Relaxed structures from a DFT study of the etch step (*O)3SiF + HF(g) + HF(g) → (*O)2SiF2 + *OH + HF(g) (HF breaking the Si-O back bond, with a second HF as the proton's relay) on amorphous SiO2 with 1.4 free OH per nm²

They can include metastable forms, forms that only their symmetry keeps from distorting, and reference structures, such as a clean host or a free molecule. Many lattices were held, and may come from another functional. Learned potentials proposed many of the starting structures, and made any amorphous part.

A slab (3 F, 9 H, 57 O and 29 Si atoms), relaxed in r2SCAN+rVV10 with the first 34 atoms held:
98
Lattice="12.0481 0 0 -0.1842 12.0409 0 0 0 27.5" pbc="T T F"
H 6.495 8.504 6
H 1.397 2.37 6.221
H 5.891 4.253 6.189
H 11.44 11.547 6.235
O 0.269 11.591 6.618
O 0.771 2.226 6.933
O 8.161 3.645 7.092
H 10.633 4.226 7.212
Si 6.606 3.958 7.436
Si 6.571 8.685 7.449
Si 0.771 0.764 7.654
O 7.192 10.182 7.743
H 2.94 4.14 7.884
Si 9.444 3.98 8.027
O 5.941 2.668 8.148
O 7.549 7.546 8.092
O 5.076 8.57 8.086
O 2.237 0.405 8.21
O 6.488 5.182 8.481
O 9.145 0.083 8.704
O 11.695 0.874 8.784
O 9.067 5.368 8.81
O 3.884 10.753 8.875
O 9.703 2.679 8.951
Si 7.654 6.183 8.968
Si 7.948 10.878 9
Si 3.326 0.06 9.347
Si 10.2 1.178 9.301
Si 4.285 9.267 9.312
O 8.806 9.659 9.647
O 2.968 8.441 9.835
O 6.863 11.426 10.101
O 5.329 9.28 10.562
O 2.308 11.819 10.685
Si 2.98 4.29 9.354
O 3.063 5.884 9.521
Si 5.342 2.505 9.634
O 4.483 1.143 9.652
O 4.336 3.699 10.008
O 1.746 3.635 10.203
O 6.596 2.64 10.642
O 7.395 6.396 10.556
Si 2.873 7.041 10.601
O 10.463 1.076 10.87
O 1.415 6.812 11.281
Si 9.106 9.522 11.279
O 9.166 3.247 11.541
O 4.1 7.117 11.667
O 10.524 10.165 11.726
Si 7.07 11.62 11.684
Si 7.731 2.517 11.761
Si 1.366 3.312 11.76
O 9.027 7.985 11.767
O 8.115 0.938 11.864
Si 10.452 2.3 11.921
O 11.807 3.163 11.87
Si 7.749 7.005 12.018
Si 5.06 8.415 11.954
O 7.951 10.334 12.083
Si 2.029 0.288 12.163
O 2.09 1.928 12.231
O 6.462 7.867 12.52
O 0.315 11.901 12.498
O 5.786 11.917 12.639
O 1.781 4.621 12.675
Si 1.207 6.153 12.747
O 4.304 9.375 13.008
Si 11.319 10.769 13.01
O 7.202 2.978 13.188
O 8.087 5.894 13.152
O 10.219 1.601 13.337
O 11.727 6.107 13.31
O 2.822 11.63 13.256
O 0.191 9.55 13.583
O 1.911 7.279 13.717
Si 3.617 10.432 14.019
O 10.252 11.341 14.143
Si 9.322 0.535 14.226
Si 6.257 0.077 14.275
O 7.691 11.725 14.309
Si 1.202 8.585 14.399
Si 7.513 2.649 14.752
Si 8.23 5.684 14.778
F 8.556 8.904 14.786
Si 11.373 6.314 14.887
O 2.464 9.549 14.861
O 4.853 11.163 14.863
O 6.238 1.572 14.984
O 9.805 6.088 15.132
O 8.805 1.758 15.237
O 7.805 4.168 15.284
O 0.035 7.778 15.362
H 9.216 9.146 15.429
H 7.438 7.592 15.481
O 7.248 6.65 15.606
F 0.105 5.235 15.731
H 11.083 8.716 16.116
F 10.386 9.284 16.474

A slab (3 F, 9 H, 57 O and 29 Si atoms), relaxed in r2SCAN+rVV10 with the first 34 atoms held:
98
Lattice="12.0481 0 0 -0.1842 12.0409 0 0 0 27.5" pbc="T T F"
H 6.495 8.504 6
H 1.397 2.37 6.221
H 5.891 4.253 6.189
H 11.44 11.547 6.235
O 0.269 11.591 6.618
O 0.771 2.226 6.933
O 8.161 3.645 7.092
H 10.633 4.226 7.212
Si 6.606 3.958 7.436
Si 6.571 8.685 7.449
Si 0.771 0.764 7.654
O 7.192 10.182 7.743
H 2.94 4.14 7.884
Si 9.444 3.98 8.027
O 5.941 2.668 8.148
O 7.549 7.546 8.092
O 5.076 8.57 8.086
O 2.237 0.405 8.21
O 6.488 5.182 8.481
O 9.145 0.083 8.704
O 11.695 0.874 8.784
O 9.067 5.368 8.81
O 3.884 10.753 8.875
O 9.703 2.679 8.951
Si 7.654 6.183 8.968
Si 7.948 10.878 9
Si 3.326 0.06 9.347
Si 10.2 1.178 9.301
Si 4.285 9.267 9.312
O 8.806 9.659 9.647
O 2.968 8.441 9.835
O 6.863 11.426 10.101
O 5.329 9.28 10.562
O 2.308 11.819 10.685
Si 2.951 4.303 9.368
O 4.473 1.152 9.647
Si 5.325 2.515 9.628
O 2.975 5.893 9.583
O 4.325 3.716 9.996
O 1.727 3.65 10.231
O 7.325 6.428 10.531
O 6.581 2.628 10.633
Si 2.838 7.067 10.655
O 10.474 1.097 10.875
Si 9.12 9.489 11.292
O 1.418 6.926 11.422
O 9.132 3.251 11.541
Si 7.714 2.492 11.748
O 4.098 7.123 11.689
Si 7.089 11.603 11.676
O 8.13 0.921 11.849
Si 1.325 3.364 11.791
O 8.971 7.946 11.795
O 10.542 10.072 11.816
Si 10.433 2.323 11.929
O 11.763 3.219 11.882
Si 5.036 8.437 11.943
Si 7.656 6.999 11.999
O 7.97 10.319 12.084
Si 2.031 0.306 12.165
O 2.011 1.949 12.237
O 0.361 11.802 12.544
O 6.433 7.919 12.552
O 5.804 11.885 12.624
O 1.724 4.68 12.714
Si 1.121 6.217 12.857
O 4.281 9.44 12.923
O 7.799 5.807 13.086
Si 11.333 10.713 13.107
O 7.158 2.913 13.173
O 11.581 6.034 13.2
O 2.923 11.761 13.231
O 10.21 1.633 13.354
O 0.131 9.524 13.824
O 1.679 7.288 13.957
Si 3.673 10.514 13.955
Si 9.315 0.568 14.237
O 10.239 11.374 14.167
Si 6.274 0.015 14.256
O 7.708 11.711 14.31
Si 10.87 6.015 14.645
Si 7.984 5.412 14.669
Si 1.285 8.725 14.674
Si 7.341 2.572 14.752
O 9.581 5.085 14.768
O 2.592 9.685 14.816
F 10.368 7.502 14.948
O 4.927 11.088 14.856
O 6.128 1.483 14.965
O 8.712 1.795 15.212
H 7.172 7.441 15.17
O 7.268 4.089 15.321
O 7.526 6.655 15.593
F 11.905 5.572 15.733
O 0.768 8.348 16.146
H 10.132 8.797 16.156
H 0.119 8.917 16.58
F 10.359 9.456 16.777

A slab (3 F, 9 H, 57 O and 29 Si atoms), relaxed in r2SCAN+rVV10 with the first 34 atoms held:
98
Lattice="12.0481 0 0 -0.1842 12.0409 0 0 0 27.5" pbc="T T F"
H 6.495 8.504 6
H 1.397 2.37 6.221
H 5.891 4.253 6.189
H 11.44 11.547 6.235
O 0.269 11.591 6.618
O 0.771 2.226 6.933
O 8.161 3.645 7.092
H 10.633 4.226 7.212
Si 6.606 3.958 7.436
Si 6.571 8.685 7.449
Si 0.771 0.764 7.654
O 7.192 10.182 7.743
H 2.94 4.14 7.884
Si 9.444 3.98 8.027
O 5.941 2.668 8.148
O 7.549 7.546 8.092
O 5.076 8.57 8.086
O 2.237 0.405 8.21
O 6.488 5.182 8.481
O 9.145 0.083 8.704
O 11.695 0.874 8.784
O 9.067 5.368 8.81
O 3.884 10.753 8.875
O 9.703 2.679 8.951
Si 7.654 6.183 8.968
Si 7.948 10.878 9
Si 3.326 0.06 9.347
Si 10.2 1.178 9.301
Si 4.285 9.267 9.312
O 8.806 9.659 9.647
O 2.968 8.441 9.835
O 6.863 11.426 10.101
O 5.329 9.28 10.562
O 2.308 11.819 10.685
Si 2.981 4.282 9.367
Si 5.355 2.501 9.635
O 3.042 5.876 9.553
O 4.487 1.141 9.656
O 4.347 3.695 10.013
O 1.75 3.627 10.224
O 7.38 6.424 10.546
O 6.653 2.628 10.588
Si 2.869 7.047 10.622
O 10.415 1.037 10.878
Si 9.165 9.516 11.241
O 1.426 6.835 11.342
O 10.648 10.078 11.526
O 9.199 3.19 11.688
O 4.112 7.122 11.674
Si 7.111 11.607 11.689
Si 7.717 2.529 11.783
Si 1.359 3.291 11.777
O 9.037 7.994 11.778
O 11.813 3.077 11.894
O 8.078 0.954 11.951
Si 10.469 2.189 12.016
Si 7.742 7.034 11.997
Si 5.054 8.43 11.957
O 8.065 10.369 12.076
Si 2.051 0.294 12.162
O 2.128 1.93 12.247
O 0.332 11.904 12.444
O 6.472 7.912 12.528
O 1.733 4.61 12.7
O 5.836 11.797 12.678
Si 1.189 6.148 12.792
Si 11.366 10.702 12.844
O 4.285 9.366 13.019
O 7.05 3.081 13.12
O 8.059 5.915 13.12
O 11.699 6.145 13.345
O 2.841 11.643 13.263
O 10.367 1.431 13.419
O 0.312 9.512 13.376
O 1.904 7.23 13.809
O 10.206 11.116 13.908
Si 3.624 10.443 14.03
Si 6.303 0.023 14.306
Si 9.4 0.43 14.367
Si 1.215 8.608 14.354
O 7.719 11.641 14.452
Si 7.441 2.69 14.655
Si 8.169 5.716 14.741
O 6.212 1.56 14.904
Si 11.295 6.447 14.895
O 2.456 9.567 14.866
O 4.866 11.133 14.892
O 8.747 1.845 15.052
O 9.719 6.209 15.112
O 7.741 4.211 15.237
H 7.112 7.611 15.294
O -0.071 7.954 15.305
O 7.149 6.683 15.54
F 0.013 5.438 15.834
F 10.071 0.029 16.049
H 11.227 9.133 15.962
H 10.314 11.158 16.075
F 10.894 9.912 16.47

A slab (3 F, 9 H, 57 O and 29 Si atoms), relaxed in r2SCAN+rVV10 with the first 34 atoms held:
98
Lattice="12.0481 0 0 -0.1842 12.0409 0 0 0 27.5" pbc="T T F"
H 6.495 8.504 6
H 1.397 2.37 6.221
H 5.891 4.253 6.189
H 11.44 11.547 6.235
O 0.269 11.591 6.618
O 0.771 2.226 6.933
O 8.161 3.645 7.092
H 10.633 4.226 7.212
Si 6.606 3.958 7.436
Si 6.571 8.685 7.449
Si 0.771 0.764 7.654
O 7.192 10.182 7.743
H 2.94 4.14 7.884
Si 9.444 3.98 8.027
O 5.941 2.668 8.148
O 7.549 7.546 8.092
O 5.076 8.57 8.086
O 2.237 0.405 8.21
O 6.488 5.182 8.481
O 9.145 0.083 8.704
O 11.695 0.874 8.784
O 9.067 5.368 8.81
O 3.884 10.753 8.875
O 9.703 2.679 8.951
Si 7.654 6.183 8.968
Si 7.948 10.878 9
Si 3.326 0.06 9.347
Si 10.2 1.178 9.301
Si 4.285 9.267 9.312
O 8.806 9.659 9.647
O 2.968 8.441 9.835
O 6.863 11.426 10.101
O 5.329 9.28 10.562
O 2.308 11.819 10.685
Si 2.97 4.283 9.359
O 3.064 5.878 9.523
Si 5.345 2.507 9.634
O 4.491 1.139 9.654
O 4.327 3.69 10.011
O 1.733 3.632 10.211
O 6.619 2.675 10.614
O 7.39 6.412 10.553
Si 2.868 7.038 10.599
O 10.441 1.054 10.876
O 1.415 6.8 11.283
Si 9.134 9.536 11.263
O 9.202 3.225 11.605
O 10.587 10.122 11.641
O 4.104 7.118 11.663
Si 7.083 11.633 11.684
Si 7.733 2.546 11.757
Si 1.368 3.297 11.773
O 9.02 8.007 11.785
O 8.08 0.969 11.879
O 11.819 3.096 11.921
Si 10.459 2.229 11.988
Si 7.743 7.031 12.003
Si 5.048 8.423 11.952
O 8.002 10.367 12.083
Si 2.035 0.289 12.161
O 2.122 1.925 12.234
O 6.452 7.873 12.535
O 0.319 11.906 12.479
O 5.783 11.888 12.632
O 1.792 4.612 12.676
Si 1.229 6.15 12.759
Si 11.347 10.729 12.949
O 4.313 9.373 13.024
O 7.158 3.075 13.147
O 8.078 5.917 13.139
O 11.76 6.092 13.345
O 2.825 11.629 13.255
O 10.24 1.511 13.399
O 0.258 9.528 13.496
O 1.96 7.277 13.706
Si 3.612 10.437 14.025
O 10.229 11.234 14.036
Si 6.246 0.091 14.262
O 7.664 11.716 14.338
Si 9.343 0.47 14.367
Si 1.215 8.577 14.394
Si 7.476 2.706 14.697
Si 8.303 5.719 14.74
O 6.205 1.614 14.912
Si 11.429 6.365 14.923
O 2.477 9.549 14.871
O 4.848 11.176 14.868
O 9.841 6.108 15.126
O 8.754 1.837 15.187
O 7.737 4.259 15.258
H 6.566 6.999 15.442
O 0.089 7.794 15.353
O 7.52 6.935 15.548
F 0.094 5.262 15.8
H 8.333 8.369 15.886
F 8.893 9.116 16.111
H 9.2 10.759 16.143
F 9.358 11.698 16.262

A slab (3 F, 9 H, 57 O and 29 Si atoms), relaxed in r2SCAN+rVV10 with the first 34 atoms held:
98
Lattice="12.0481 0 0 -0.1842 12.0409 0 0 0 27.5" pbc="T T F"
H 6.495 8.504 6
H 1.397 2.37 6.221
H 5.891 4.253 6.189
H 11.44 11.547 6.235
O 0.269 11.591 6.618
O 0.771 2.226 6.933
O 8.161 3.645 7.092
H 10.633 4.226 7.212
Si 6.606 3.958 7.436
Si 6.571 8.685 7.449
Si 0.771 0.764 7.654
O 7.192 10.182 7.743
H 2.94 4.14 7.884
Si 9.444 3.98 8.027
O 5.941 2.668 8.148
O 7.549 7.546 8.092
O 5.076 8.57 8.086
O 2.237 0.405 8.21
O 6.488 5.182 8.481
O 9.145 0.083 8.704
O 11.695 0.874 8.784
O 9.067 5.368 8.81
O 3.884 10.753 8.875
O 9.703 2.679 8.951
Si 7.654 6.183 8.968
Si 7.948 10.878 9
Si 3.326 0.06 9.347
Si 10.2 1.178 9.301
Si 4.285 9.267 9.312
O 8.806 9.659 9.647
O 2.968 8.441 9.835
O 6.863 11.426 10.101
O 5.329 9.28 10.562
O 2.308 11.819 10.685
Si 2.975 4.292 9.353
O 3.061 5.885 9.523
Si 5.34 2.508 9.635
O 4.484 1.143 9.652
O 4.329 3.697 10.006
O 1.739 3.641 10.203
O 6.588 2.659 10.648
O 7.4 6.401 10.556
Si 2.871 7.042 10.603
O 10.472 1.082 10.87
O 1.413 6.812 11.283
Si 9.104 9.526 11.28
O 9.167 3.255 11.537
O 4.097 7.121 11.671
O 10.522 10.168 11.73
Si 7.072 11.628 11.682
O 8.12 0.944 11.832
Si 7.733 2.521 11.757
Si 1.365 3.317 11.76
O 9.023 7.993 11.785
Si 10.451 2.305 11.92
O 11.806 3.169 11.88
Si 7.745 7.006 12.021
Si 5.057 8.419 11.956
O 7.949 10.337 12.084
Si 2.031 0.293 12.162
O 2.091 1.932 12.227
O 6.459 7.869 12.52
O 0.317 11.907 12.498
O 5.789 11.933 12.638
O 1.784 4.624 12.676
Si 1.211 6.156 12.751
O 4.307 9.384 13.007
Si 11.323 10.772 13.011
O 7.219 2.962 13.195
O 8.078 5.896 13.156
O 10.209 1.604 13.334
O 11.733 6.108 13.318
O 2.825 11.638 13.256
O 0.2 9.552 13.573
O 1.917 7.283 13.718
Si 3.623 10.442 14.019
Si 9.334 0.537 14.238
O 10.262 11.342 14.15
Si 6.264 0.088 14.275
O 7.699 11.742 14.285
Si 1.211 8.593 14.396
Si 7.532 2.646 14.762
Si 8.227 5.694 14.784
Si 11.372 6.329 14.891
O 2.47 9.558 14.86
O 4.86 11.174 14.86
O 6.25 1.577 14.996
O 9.798 6.135 15.123
O 8.822 1.753 15.259
O 7.824 4.17 15.281
O 0.043 7.789 15.362
F 8.306 9.123 15.471
O 7.248 6.649 15.619
H 7.493 7.59 15.647
F 0.08 5.246 15.75
H 9.134 9.229 15.932
H 11.153 8.715 16.171
F 10.527 9.3 16.623

A slab (3 F, 9 H, 57 O and 29 Si atoms), relaxed in r2SCAN+rVV10 with the first 34 atoms held:
98
Lattice="12.0481 0 0 -0.1842 12.0409 0 0 0 27.5" pbc="T T F"
H 6.495 8.504 6
H 1.397 2.37 6.221
H 5.891 4.253 6.189
H 11.44 11.547 6.235
O 0.269 11.591 6.618
O 0.771 2.226 6.933
O 8.161 3.645 7.092
H 10.633 4.226 7.212
Si 6.606 3.958 7.436
Si 6.571 8.685 7.449
Si 0.771 0.764 7.654
O 7.192 10.182 7.743
H 2.94 4.14 7.884
Si 9.444 3.98 8.027
O 5.941 2.668 8.148
O 7.549 7.546 8.092
O 5.076 8.57 8.086
O 2.237 0.405 8.21
O 6.488 5.182 8.481
O 9.145 0.083 8.704
O 11.695 0.874 8.784
O 9.067 5.368 8.81
O 3.884 10.753 8.875
O 9.703 2.679 8.951
Si 7.654 6.183 8.968
Si 7.948 10.878 9
Si 3.326 0.06 9.347
Si 10.2 1.178 9.301
Si 4.285 9.267 9.312
O 8.806 9.659 9.647
O 2.968 8.441 9.835
O 6.863 11.426 10.101
O 5.329 9.28 10.562
O 2.308 11.819 10.685
Si 2.973 4.291 9.353
O 3.064 5.884 9.52
Si 5.339 2.508 9.635
O 4.485 1.142 9.653
O 4.325 3.695 10.006
O 1.735 3.642 10.202
O 7.4 6.399 10.556
Si 2.874 7.041 10.6
O 6.584 2.668 10.652
O 10.474 1.084 10.87
O 1.415 6.815 11.279
Si 9.102 9.528 11.282
O 9.166 3.259 11.531
O 4.099 7.12 11.669
O 10.516 10.175 11.738
Si 7.072 11.631 11.681
O 8.119 0.947 11.82
Si 7.733 2.523 11.755
Si 1.364 3.317 11.76
O 9.025 7.992 11.777
Si 10.447 2.309 11.919
O 11.805 3.169 11.886
Si 7.749 7.006 12.021
Si 5.061 8.417 11.955
O 7.945 10.339 12.085
Si 2.031 0.293 12.162
O 2.091 1.933 12.226
O 6.461 7.866 12.521
O 0.318 11.907 12.502
O 5.79 11.941 12.638
O 1.785 4.626 12.673
Si 1.212 6.158 12.745
O 4.31 9.383 13.006
Si 11.322 10.776 13.018
O 7.228 2.956 13.199
O 8.086 5.893 13.153
O 10.193 1.611 13.333
O 11.732 6.112 13.308
O 2.827 11.637 13.255
O 0.194 9.552 13.582
O 1.917 7.285 13.712
Si 3.624 10.441 14.017
Si 9.335 0.543 14.246
O 10.268 11.355 14.161
Si 6.264 0.091 14.274
O 7.7 11.747 14.29
Si 1.209 8.591 14.396
Si 7.532 2.645 14.768
Si 8.234 5.687 14.781
Si 11.377 6.32 14.883
O 2.47 9.557 14.858
O 4.862 11.171 14.859
O 6.249 1.577 15
F 8.51 8.972 14.977
O 9.808 6.103 15.126
O 8.823 1.755 15.273
O 7.818 4.17 15.288
O 0.045 7.781 15.361
H 7.473 7.595 15.529
O 7.255 6.653 15.61
H 9.215 9.168 15.589
F 0.1 5.235 15.729
H 11.119 8.701 16.14
F 10.444 9.266 16.545

A slab (2 F, 8 H, 57 O and 29 Si atoms), relaxed in r2SCAN+rVV10 with the first 34 atoms held:
96
Lattice="12.0481 0 0 -0.1842 12.0409 0 0 0 27.5" pbc="T T F"
H 6.495 8.504 6
H 1.397 2.37 6.221
H 5.891 4.253 6.189
H 11.44 11.547 6.235
O 0.269 11.591 6.618
O 0.771 2.226 6.933
O 8.161 3.645 7.092
H 10.633 4.226 7.212
Si 6.606 3.958 7.436
Si 6.571 8.685 7.449
Si 0.771 0.764 7.654
O 7.192 10.182 7.743
H 2.94 4.14 7.884
Si 9.444 3.98 8.027
O 5.941 2.668 8.148
O 7.549 7.546 8.092
O 5.076 8.57 8.086
O 2.237 0.405 8.21
O 6.488 5.182 8.481
O 9.145 0.083 8.704
O 11.695 0.874 8.784
O 9.067 5.368 8.81
O 3.884 10.753 8.875
O 9.703 2.679 8.951
Si 7.654 6.183 8.968
Si 7.948 10.878 9
Si 3.326 0.06 9.347
Si 10.2 1.178 9.301
Si 4.285 9.267 9.312
O 8.806 9.659 9.647
O 2.968 8.441 9.835
O 6.863 11.426 10.101
O 5.329 9.28 10.562
O 2.308 11.819 10.685
Si 2.952 4.3 9.369
O 4.472 1.152 9.647
Si 5.326 2.514 9.627
O 2.968 5.889 9.587
O 4.328 3.717 9.997
O 1.73 3.637 10.227
O 7.334 6.42 10.535
O 6.585 2.618 10.629
Si 2.841 7.068 10.656
O 10.469 1.094 10.875
Si 9.119 9.488 11.291
O 1.423 6.94 11.427
O 9.132 3.246 11.544
Si 7.712 2.489 11.75
O 4.103 7.119 11.685
Si 7.085 11.598 11.677
Si 1.327 3.358 11.788
O 8.975 7.947 11.796
O 10.539 10.079 11.81
O 8.126 0.917 11.868
Si 10.434 2.319 11.93
O 11.765 3.214 11.881
Si 5.039 8.434 11.942
Si 7.659 7 12.004
O 7.968 10.317 12.084
Si 2.029 0.299 12.168
O 2.009 1.942 12.24
O 6.437 7.922 12.543
O 0.361 11.792 12.552
O 5.798 11.876 12.622
O 1.731 4.679 12.702
Si 1.114 6.212 12.847
O 4.278 9.433 12.92
O 7.81 5.824 13.106
Si 11.327 10.705 13.108
O 7.146 2.923 13.167
O 11.57 5.999 13.16
O 2.921 11.753 13.232
O 10.216 1.628 13.354
O 0.112 9.501 13.814
O 1.625 7.272 13.983
Si 3.668 10.503 13.956
Si 9.306 0.564 14.225
O 10.23 11.368 14.168
Si 6.266 0.006 14.255
O 7.699 11.702 14.316
Si 10.932 5.852 14.631
Si 7.328 2.57 14.744
O 9.6 4.988 14.711
Si 8.013 5.386 14.674
Si 1.267 8.732 14.685
O 2.586 9.67 14.809
O 4.92 11.081 14.857
O 6.118 1.478 14.956
O 8.701 1.794 15.198
F 10.586 7.307 15.176
O 7.257 4.084 15.323
H 7.664 7.503 15.342
F -0.044 5.244 15.607
O 7.606 6.598 15.657
O 0.818 8.525 16.218
H -0.048 8.146 16.383

A slab (2 F, 8 H, 57 O and 29 Si atoms), relaxed in r2SCAN+rVV10 with the first 34 atoms held:
96
Lattice="12.0481 0 0 -0.1842 12.0409 0 0 0 27.5" pbc="T T F"
H 6.495 8.504 6
H 1.397 2.37 6.221
H 5.891 4.253 6.189
H 11.44 11.547 6.235
O 0.269 11.591 6.618
O 0.771 2.226 6.933
O 8.161 3.645 7.092
H 10.633 4.226 7.212
Si 6.606 3.958 7.436
Si 6.571 8.685 7.449
Si 0.771 0.764 7.654
O 7.192 10.182 7.743
H 2.94 4.14 7.884
Si 9.444 3.98 8.027
O 5.941 2.668 8.148
O 7.549 7.546 8.092
O 5.076 8.57 8.086
O 2.237 0.405 8.21
O 6.488 5.182 8.481
O 9.145 0.083 8.704
O 11.695 0.874 8.784
O 9.067 5.368 8.81
O 3.884 10.753 8.875
O 9.703 2.679 8.951
Si 7.654 6.183 8.968
Si 7.948 10.878 9
Si 3.326 0.06 9.347
Si 10.2 1.178 9.301
Si 4.285 9.267 9.312
O 8.806 9.659 9.647
O 2.968 8.441 9.835
O 6.863 11.426 10.101
O 5.329 9.28 10.562
O 2.308 11.819 10.685
Si 2.953 4.302 9.368
O 4.472 1.152 9.647
Si 5.326 2.514 9.627
O 2.975 5.891 9.582
O 4.326 3.716 9.997
O 1.728 3.646 10.229
O 7.332 6.417 10.536
O 6.582 2.625 10.632
Si 2.842 7.067 10.654
O 10.472 1.095 10.875
Si 9.121 9.486 11.292
O 1.421 6.929 11.421
O 9.133 3.249 11.543
Si 7.714 2.491 11.748
O 4.099 7.122 11.689
Si 7.09 11.6 11.676
Si 1.327 3.358 11.788
O 8.974 7.944 11.79
O 10.543 10.072 11.816
O 8.129 0.92 11.854
Si 10.434 2.32 11.929
O 11.765 3.215 11.88
Si 5.037 8.437 11.943
Si 7.656 6.999 12.005
O 7.972 10.319 12.083
Si 2.029 0.303 12.166
O 2.015 1.946 12.238
O 6.435 7.924 12.541
O 0.357 11.807 12.543
O 5.804 11.879 12.623
O 1.728 4.675 12.711
Si 1.121 6.21 12.848
O 4.272 9.437 12.921
O 7.809 5.824 13.108
Si 11.336 10.708 13.107
O 7.155 2.915 13.171
O 11.582 6.017 13.179
O 2.918 11.756 13.233
O 10.214 1.628 13.352
O 0.156 9.523 13.8
O 1.665 7.272 13.967
Si 3.671 10.51 13.957
Si 9.317 0.562 14.232
O 10.244 11.37 14.173
Si 6.275 0.009 14.254
O 7.709 11.705 14.311
Si 10.808 6.096 14.585
Si 7.341 2.567 14.748
Si 7.989 5.405 14.689
Si 1.286 8.726 14.67
O 9.595 5.078 14.76
F 10.249 7.563 14.782
O 2.591 9.682 14.824
O 4.926 11.086 14.855
O 6.129 1.477 14.964
O 8.713 1.79 15.208
O 7.266 4.08 15.325
H 7.714 7.504 15.419
O 7.502 6.598 15.657
F 11.837 5.82 15.758
O 0.742 8.464 16.163
H 0.618 7.557 16.451

A slab (2 F, 8 H, 57 O and 29 Si atoms), relaxed in r2SCAN+rVV10 with the first 34 atoms held:
96
Lattice="12.0481 0 0 -0.1842 12.0409 0 0 0 27.5" pbc="T T F"
H 6.495 8.504 6
H 1.397 2.37 6.221
H 5.891 4.253 6.189
H 11.44 11.547 6.235
O 0.269 11.591 6.618
O 0.771 2.226 6.933
O 8.161 3.645 7.092
H 10.633 4.226 7.212
Si 6.606 3.958 7.436
Si 6.571 8.685 7.449
Si 0.771 0.764 7.654
O 7.192 10.182 7.743
H 2.94 4.14 7.884
Si 9.444 3.98 8.027
O 5.941 2.668 8.148
O 7.549 7.546 8.092
O 5.076 8.57 8.086
O 2.237 0.405 8.21
O 6.488 5.182 8.481
O 9.145 0.083 8.704
O 11.695 0.874 8.784
O 9.067 5.368 8.81
O 3.884 10.753 8.875
O 9.703 2.679 8.951
Si 7.654 6.183 8.968
Si 7.948 10.878 9
Si 3.326 0.06 9.347
Si 10.2 1.178 9.301
Si 4.285 9.267 9.312
O 8.806 9.659 9.647
O 2.968 8.441 9.835
O 6.863 11.426 10.101
O 5.329 9.28 10.562
O 2.308 11.819 10.685
Si 2.948 4.303 9.367
O 4.472 1.153 9.648
Si 5.323 2.518 9.628
O 2.966 5.892 9.585
O 4.321 3.718 9.995
O 1.724 3.645 10.228
O 7.335 6.418 10.535
O 6.573 2.64 10.642
Si 2.836 7.069 10.656
O 10.475 1.096 10.875
Si 9.124 9.487 11.294
O 1.415 6.932 11.424
O 9.134 3.253 11.538
Si 7.716 2.494 11.746
O 4.091 7.123 11.692
Si 7.093 11.602 11.674
O 8.129 0.925 11.836
Si 1.326 3.359 11.788
O 8.976 7.944 11.788
O 10.545 10.072 11.824
Si 10.432 2.322 11.926
O 11.765 3.213 11.886
Si 5.037 8.436 11.942
Si 7.657 7.004 12.004
O 7.976 10.323 12.083
Si 2.032 0.304 12.166
O 2.017 1.948 12.238
O 6.433 7.92 12.533
O 0.361 11.807 12.546
O 5.81 11.883 12.626
O 1.727 4.676 12.71
Si 1.116 6.21 12.849
O 4.274 9.441 12.917
O 7.812 5.811 13.094
Si 11.343 10.707 13.113
O 7.178 2.909 13.183
O 11.578 6.007 13.186
O 2.924 11.76 13.234
O 10.202 1.633 13.351
O 0.167 9.526 13.808
O 1.657 7.27 13.972
Si 3.679 10.513 13.955
Si 9.329 0.56 14.241
O 10.262 11.377 14.184
Si 6.285 0.004 14.255
O 7.72 11.713 14.303
Si 10.81 6.126 14.594
Si 7.972 5.41 14.67
Si 1.298 8.73 14.677
Si 7.359 2.556 14.757
O 9.58 5.132 14.797
F 10.311 7.607 14.792
O 2.603 9.685 14.826
O 4.933 11.087 14.857
O 6.143 1.472 14.973
O 8.729 1.784 15.231
O 7.28 4.072 15.336
O 7.445 6.685 15.506
F 11.837 5.833 15.771
O 0.805 8.474 16.189
H 7.159 6.557 16.413
H 0.511 7.592 16.428
